Relaxed structures from a DFT study of acetylacetone (enol) adsorbed on Si(111), with one CH3 on each top Si atom

They can include metastable forms and reference structures, such as a clean host or a free molecule. Learned potentials proposed many of the starting structures, and made any amorphous part.

A slab (C14H44O2Si54), relaxed in r2SCAN+rVV10 with the first 27 atoms held:
114
Lattice="11.531 0 0 -5.7655 9.9862 0 0 0 32" pbc="T T F"
H 1.919 1.111 5
H 5.762 1.111 5
H 9.606 1.111 5
H -0.003 4.44 5
H 3.841 4.44 5
H 7.684 4.44 5
H -1.925 7.769 5
H 1.919 7.769 5
H 5.762 7.769 5
Si 1.922 1.11 6.495
Si 5.766 1.11 6.495
Si 9.609 1.11 6.495
Si 0 4.438 6.495
Si 3.844 4.438 6.495
Si 7.687 4.438 6.495
Si -1.922 7.767 6.495
Si 1.922 7.767 6.495
Si 5.766 7.767 6.495
Si 0 0 7.28
Si 3.844 0 7.28
Si 7.687 0 7.28
Si -1.922 3.329 7.28
Si 1.922 3.329 7.28
Si 5.766 3.329 7.28
Si -3.844 6.657 7.28
Si 0 6.657 7.28
Si 3.844 6.657 7.28
Si -0.001 0.001 9.629
Si 3.842 0.001 9.629
Si 7.686 0 9.628
Si -1.922 3.329 9.628
Si 1.92 3.33 9.629
Si 5.764 3.33 9.629
Si -3.845 6.658 9.63
Si -0.001 6.656 9.628
Si 3.843 6.657 9.63
Si -0.001 2.22 10.416
Si 3.841 2.221 10.412
Si 7.688 2.22 10.41
Si -1.922 5.548 10.415
Si 1.922 5.548 10.418
Si 5.765 5.548 10.416
Si -3.844 8.877 10.415
Si -0.001 8.875 10.41
Si 3.843 8.876 10.415
Si -0.001 2.218 12.768
Si 3.84 2.221 12.76
Si 7.685 2.22 12.757
Si -1.925 5.546 12.765
Si 1.922 5.546 12.77
Si 5.762 5.547 12.767
Si -3.846 8.878 12.766
Si -0.001 8.875 12.758
Si 3.843 8.876 12.765
Si 5.763 1.109 13.539
Si 1.923 1.109 13.559
Si 9.605 1.109 13.552
Si -0.002 4.438 13.558
Si 3.844 4.436 13.563
Si 7.684 4.436 13.555
Si -1.923 7.767 13.551
Si 1.921 7.768 13.554
Si 5.765 7.766 13.558
C 5.758 1.106 15.436
C 1.925 1.115 15.466
C 9.605 1.115 15.46
C 0 4.44 15.466
C 3.849 4.44 15.469
C 7.7 4.42 15.46
C -1.917 7.77 15.459
C 1.913 7.775 15.462
C 5.768 7.77 15.464
H 6.387 0.306 15.829
H 4.75 0.959 15.827
H 6.132 2.05 15.838
H 10.023 2.049 15.84
H 8.324 3.601 15.823
H -1.3 6.954 15.841
H 0.898 7.642 15.84
H -1.519 8.71 15.845
H 2.532 0.3 15.864
H 10.205 0.292 15.854
H 0.912 1.001 15.857
H 8.592 1.013 15.855
H 2.332 2.051 15.852
H 0.605 3.62 15.857
H 4.463 3.63 15.868
H -1.013 4.329 15.858
H 2.838 4.32 15.862
H 6.7 4.282 15.875
H 0.411 5.374 15.854
H 4.25 5.38 15.854
H 8.105 5.353 15.856
H 6.366 6.945 15.856
H 2.53 6.968 15.859
H -2.926 7.643 15.855
H 4.755 7.664 15.856
H 2.295 8.72 15.854
H 6.184 8.702 15.851
H -0.459 7.993 18
H 9.446 2.07 18.337
H 8.559 3.624 18.27
H 5.232 1.494 18.537
O 6.26 2.602 18.517
O 4.946 0.507 18.601
C 7.314 1.934 18.645
C 7.285 0.508 18.724
C 0.313 9.834 18.707
C 8.626 2.653 18.757
H 1.13 7.858 18.797
C 0.166 8.36 18.817
H 2.438 9.932 18.814
H -0.352 8.115 19.747
H 8.843 2.817 19.817

A slab (C14H44O2Si54), relaxed in r2SCAN+rVV10 with the first 27 atoms held:
114
Lattice="11.531 0 0 -5.7655 9.9862 0 0 0 32" pbc="T T F"
H 1.919 1.111 5
H 5.762 1.111 5
H 9.606 1.111 5
H -0.003 4.44 5
H 3.841 4.44 5
H 7.684 4.44 5
H -1.925 7.769 5
H 1.919 7.769 5
H 5.762 7.769 5
Si 1.922 1.11 6.495
Si 5.766 1.11 6.495
Si 9.609 1.11 6.495
Si 0 4.438 6.495
Si 3.844 4.438 6.495
Si 7.687 4.438 6.495
Si -1.922 7.767 6.495
Si 1.922 7.767 6.495
Si 5.766 7.767 6.495
Si 0 0 7.28
Si 3.844 0 7.28
Si 7.687 0 7.28
Si -1.922 3.329 7.28
Si 1.922 3.329 7.28
Si 5.766 3.329 7.28
Si -3.844 6.657 7.28
Si 0 6.657 7.28
Si 3.844 6.657 7.28
Si 0 0.001 9.63
Si 3.844 -0.001 9.629
Si 7.687 0 9.629
Si -1.922 3.329 9.629
Si 1.922 3.33 9.629
Si 5.766 3.329 9.628
Si -3.843 6.658 9.628
Si 0 6.659 9.628
Si 3.843 6.658 9.628
Si 0.001 2.22 10.415
Si 3.844 2.218 10.411
Si 7.688 2.219 10.414
Si -1.921 5.549 10.415
Si 1.921 5.549 10.413
Si 5.766 5.548 10.41
Si -3.843 8.877 10.415
Si 0.001 8.877 10.418
Si 3.844 8.877 10.415
Si 0 2.22 12.766
Si 3.844 2.22 12.76
Si 7.689 2.218 12.764
Si -1.921 5.547 12.765
Si 1.92 5.549 12.762
Si 5.765 5.549 12.758
Si -3.845 8.876 12.765
Si 0.002 8.875 12.77
Si 3.842 8.876 12.766
Si 3.844 4.44 13.544
Si 7.686 4.438 13.549
Si 1.924 1.11 13.553
Si 5.767 1.111 13.553
Si 9.611 1.109 13.557
Si 0.002 4.439 13.558
Si -1.922 7.766 13.557
Si 1.924 7.765 13.562
Si 5.764 7.766 13.554
C 3.844 4.434 15.443
C 1.93 1.113 15.461
C 5.762 1.117 15.46
C 9.615 1.11 15.464
C 0.004 4.443 15.465
C 7.69 4.445 15.456
C 5.782 7.75 15.458
C -1.923 7.765 15.466
C 1.93 7.768 15.468
H 2.55 0.302 15.847
H 4.748 0.979 15.84
H 2.323 2.057 15.845
H 4.469 3.626 15.829
H 8.292 3.623 15.849
H 2.837 4.294 15.839
H 4.23 5.372 15.848
H 8.108 5.38 15.833
H 6.397 6.925 15.821
H 6.383 0.31 15.856
H 10.213 0.285 15.854
H 0.921 0.983 15.858
H 8.602 1.004 15.856
H 10.031 2.041 15.852
H 6.142 2.062 15.853
H 0.611 3.627 15.861
H -1.009 4.33 15.855
H 6.679 4.343 15.855
H 0.412 5.379 15.852
H -1.317 6.944 15.855
H 2.543 6.956 15.864
H 0.919 7.648 15.861
H 4.782 7.621 15.876
H -2.937 7.651 15.854
H -1.515 8.699 15.857
H 2.332 8.706 15.854
H 6.194 8.679 15.855
H 3.576 1.585 17.997
H 6.945 7.113 18.175
H 7.803 5.548 18.33
O 4.618 6.154 18.53
H 3.573 5.069 18.583
C 5.663 5.467 18.623
C 4.392 3.404 18.712
H 6.521 3.461 18.744
C 5.611 4.041 18.691
O 3.27 4.086 18.654
C 6.989 6.165 18.71
H 5.173 1.412 18.766
C 4.219 1.932 18.809
H 3.711 1.686 19.744
H 7.196 6.383 19.762

A slab (C14H44O2Si54), relaxed in r2SCAN+rVV10 with the first 27 atoms held:
114
Lattice="11.531 0 0 -5.7655 9.9862 0 0 0 32" pbc="T T F"
H 1.919 1.111 5
H 5.762 1.111 5
H 9.606 1.111 5
H -0.003 4.44 5
H 3.841 4.44 5
H 7.684 4.44 5
H -1.925 7.769 5
H 1.919 7.769 5
H 5.762 7.769 5
Si 1.922 1.11 6.495
Si 5.766 1.11 6.495
Si 9.609 1.11 6.495
Si 0 4.438 6.495
Si 3.844 4.438 6.495
Si 7.687 4.438 6.495
Si -1.922 7.767 6.495
Si 1.922 7.767 6.495
Si 5.766 7.767 6.495
Si 0 0 7.28
Si 3.844 0 7.28
Si 7.687 0 7.28
Si -1.922 3.329 7.28
Si 1.922 3.329 7.28
Si 5.766 3.329 7.28
Si -3.844 6.657 7.28
Si 0 6.657 7.28
Si 3.844 6.657 7.28
Si 0 0.001 9.628
Si 3.844 0 9.628
Si 7.688 0.001 9.628
Si -1.922 3.327 9.629
Si 1.921 3.328 9.63
Si 5.765 3.328 9.63
Si -3.844 6.657 9.629
Si 0 6.656 9.629
Si 3.843 6.657 9.629
Si 0 2.219 10.419
Si 3.844 2.218 10.415
Si 7.688 2.219 10.416
Si -1.922 5.545 10.413
Si 1.922 5.546 10.415
Si 5.766 5.547 10.415
Si -3.844 8.877 10.41
Si 0.002 8.876 10.409
Si 3.844 8.877 10.412
Si 0 2.219 12.771
Si 3.843 2.217 12.766
Si 7.687 2.219 12.767
Si -1.921 5.543 12.761
Si 1.921 5.544 12.766
Si 5.766 5.542 12.766
Si -3.844 8.874 12.758
Si 0.001 8.874 12.756
Si 3.843 8.874 12.761
Si -1.92 7.763 13.539
Si 5.766 7.763 13.547
Si 1.923 1.105 13.557
Si 5.765 1.105 13.552
Si 9.609 1.106 13.557
Si 0 4.439 13.564
Si 3.843 4.436 13.557
Si 7.689 4.438 13.56
Si 1.922 7.763 13.55
C -1.919 7.767 15.438
C 1.933 1.103 15.466
C 5.771 1.091 15.46
C 9.607 1.108 15.465
C -0.003 4.445 15.47
C 3.847 4.437 15.464
C 7.688 4.439 15.466
C 1.933 7.777 15.454
C 5.774 7.786 15.454
H 6.376 0.262 15.832
H -1.287 6.973 15.839
H -2.926 7.618 15.831
H -1.545 8.715 15.828
H 2.336 8.721 15.823
H 6.155 8.744 15.812
H 2.543 0.284 15.852
H 10.211 0.288 15.858
H 0.922 0.989 15.862
H 4.761 0.97 15.857
H 8.593 0.995 15.854
H 2.34 2.039 15.853
H 6.184 2.019 15.858
H 10.014 2.043 15.854
H 0.606 3.628 15.862
H 4.446 3.611 15.852
H 8.293 3.618 15.857
H -1.016 4.325 15.858
H 2.835 4.335 15.858
H 6.674 4.323 15.854
H 0.396 5.38 15.868
H 4.267 5.367 15.853
H 8.094 5.371 15.864
H 2.551 6.969 15.851
H 6.409 6.996 15.859
H 0.929 7.654 15.865
H 4.768 7.652 15.855
H -4.504 8.886 17.974
H 6.866 0.27 18.308
H 1.964 8.687 18.277
H -1.593 6.966 18.542
O -0.111 7.268 18.503
O -2.583 7.237 18.617
C -0.131 8.514 18.642
C -2.554 8.547 18.724
C -1.362 9.232 18.738
C 1.168 9.26 18.747
H 4.403 0.323 18.831
C -3.889 9.188 18.824
H 1.953 0.287 18.851
H -4.396 8.834 19.725
H 1.413 9.382 19.807

A slab (C14H44O2Si54), relaxed in r2SCAN+rVV10 with the first 27 atoms held:
114
Lattice="11.531 0 0 -5.7655 9.9862 0 0 0 32" pbc="T T F"
H 1.919 1.111 5
H 5.762 1.111 5
H 9.606 1.111 5
H -0.003 4.44 5
H 3.841 4.44 5
H 7.684 4.44 5
H -1.925 7.769 5
H 1.919 7.769 5
H 5.762 7.769 5
Si 1.922 1.11 6.495
Si 5.766 1.11 6.495
Si 9.609 1.11 6.495
Si 0 4.438 6.495
Si 3.844 4.438 6.495
Si 7.687 4.438 6.495
Si -1.922 7.767 6.495
Si 1.922 7.767 6.495
Si 5.766 7.767 6.495
Si 0 0 7.28
Si 3.844 0 7.28
Si 7.687 0 7.28
Si -1.922 3.329 7.28
Si 1.922 3.329 7.28
Si 5.766 3.329 7.28
Si -3.844 6.657 7.28
Si 0 6.657 7.28
Si 3.844 6.657 7.28
Si 3.843 0.001 9.629
Si 7.688 -0.001 9.628
Si 11.529 0.001 9.629
Si -1.922 3.328 9.628
Si 1.92 3.329 9.63
Si 5.764 3.329 9.629
Si -3.844 6.658 9.628
Si 0.001 6.658 9.628
Si 3.842 6.659 9.629
Si -0.001 2.219 10.418
Si 3.843 2.22 10.415
Si 7.687 2.217 10.412
Si -1.92 5.548 10.41
Si 1.922 5.548 10.417
Si 5.764 5.55 10.411
Si -3.845 8.878 10.413
Si 0.001 8.877 10.414
Si 3.844 8.877 10.419
Si -0.002 2.221 12.769
Si 3.842 2.219 12.766
Si 7.687 2.216 12.76
Si -1.919 5.545 12.757
Si 1.92 5.548 12.768
Si 5.762 5.549 12.759
Si -3.846 8.877 12.762
Si 0.001 8.875 12.764
Si 3.842 8.879 12.771
Si 7.687 4.438 13.535
Si -1.923 7.763 13.544
Si 1.921 1.109 13.557
Si 5.765 1.108 13.553
Si 9.609 1.112 13.564
Si 0 4.439 13.562
Si 3.844 4.438 13.556
Si 1.922 7.766 13.561
Si 5.766 7.766 13.557
C 7.695 4.44 15.437
C -1.925 7.774 15.448
C 1.922 1.109 15.465
C 5.767 1.116 15.462
C 9.596 1.111 15.47
C -0.004 4.442 15.465
C 3.855 4.44 15.463
C 1.921 7.765 15.467
C 5.775 7.765 15.466
H 8.58 0.974 15.846
H 6.181 2.051 15.843
H 4.461 3.618 15.849
H 8.311 3.626 15.822
H 6.684 4.319 15.832
H 4.268 5.374 15.849
H 8.099 5.375 15.828
H -2.939 7.654 15.837
H -1.528 8.72 15.822
H 2.522 0.284 15.854
H 6.367 0.294 15.857
H 10.209 0.298 15.863
H 0.908 1.005 15.857
H 4.753 1.012 15.853
H 2.336 2.041 15.854
H 9.978 2.047 15.881
H 0.621 3.639 15.86
H -1.01 4.298 15.861
H 2.844 4.329 15.861
H 0.376 5.388 15.858
H 2.531 6.947 15.855
H 6.389 6.949 15.854
H -1.312 6.969 15.856
H 0.911 7.643 15.863
H 4.764 7.645 15.86
H 2.326 8.7 15.858
H 6.177 8.703 15.852
H 7.58 2.338 18.067
H -2.173 8.54 18.191
O -1.921 3.827 18.343
H 6.377 3.61 18.437
H -1.18 5.143 18.388
O -1.129 6.163 18.52
C 8.446 4.211 18.606
C 7.348 3.192 18.702
C 8.154 5.589 18.841
C -2.366 6.519 18.792
C -2.555 7.971 19.041
H 7.143 5.906 19.056
H -3.602 8.216 19.203
H 7.291 2.836 19.735
H -1.972 8.269 19.915
